Relaxed crystal structures

Co2(PO4)F (I41/amd), relaxed in r2SCAN+U:
{"group": "I4_1/amd", "origin": 2, "cell": {"a": 5.345, "c": 12.757}, "sites": [["Co", "8c", 0, 0, 0], ["P", "4b", 0, 0.25, 0.375], ["F", "4a", 0, 0.75, 0.125], ["O", "16h", 0, 0.4892, 0.3071]]}

Co2(AsO4)F (I41/amd), relaxed in r2SCAN+U:
{"group": "I4_1/amd", "origin": 2, "cell": {"a": 5.529, "c": 12.874}, "sites": [["Co", "8c", 0, 0, 0], ["As", "4b", 0, 0.25, 0.375], ["F", "4a", 0, 0.75, 0.125], ["O", "16h", 0, 0.5032, 0.3015]]}

Co2(PO4)F (P-1), relaxed in r2SCAN+U:
{"group": "P-1", "cell": {"a": 5.649, "b": 5.725, "c": 6.368, "alpha": 102.27, "beta": 102.78, "gamma": 87.31}, "sites": [["Co", "2i", 0.3787, 0.2609, 0.5009], ["Co", "2i", 0.0189, 0.7306, 0.1824], ["P", "2i", 0.8295, 0.2415, 0.2766], ["O", "2i", 0.6011, 0.3782, 0.3369], ["O", "2i", 0.0265, 0.2529, 0.491], ["O", "2i", 0.9297, 0.3788, 0.1282], ["O", "2i", 0.7731, 0.9851, 0.1592], ["F", "2i", 0.3422, 0.8979, 0.3273]]}

Co2(PO4)F (C2/m), relaxed in r2SCAN+U:
{"group": "C2/m", "cell": {"a": 8.836, "b": 6.176, "c": 8.637, "beta": 120.8}, "sites": [["Co", "4e", 0.25, 0.25, 0], ["Co", "4i", 0.1157, 0, 0.2955], ["P", "4i", 0.1278, 0.5, 0.2547], ["O", "4i", 0.2727, 0.5, 0.4504], ["O", "4i", 0.2141, 0.5, 0.1373], ["O", "8j", 0.0103, 0.2951, 0.2106], ["F", "4i", 0.1865, 0, 0.112]]}
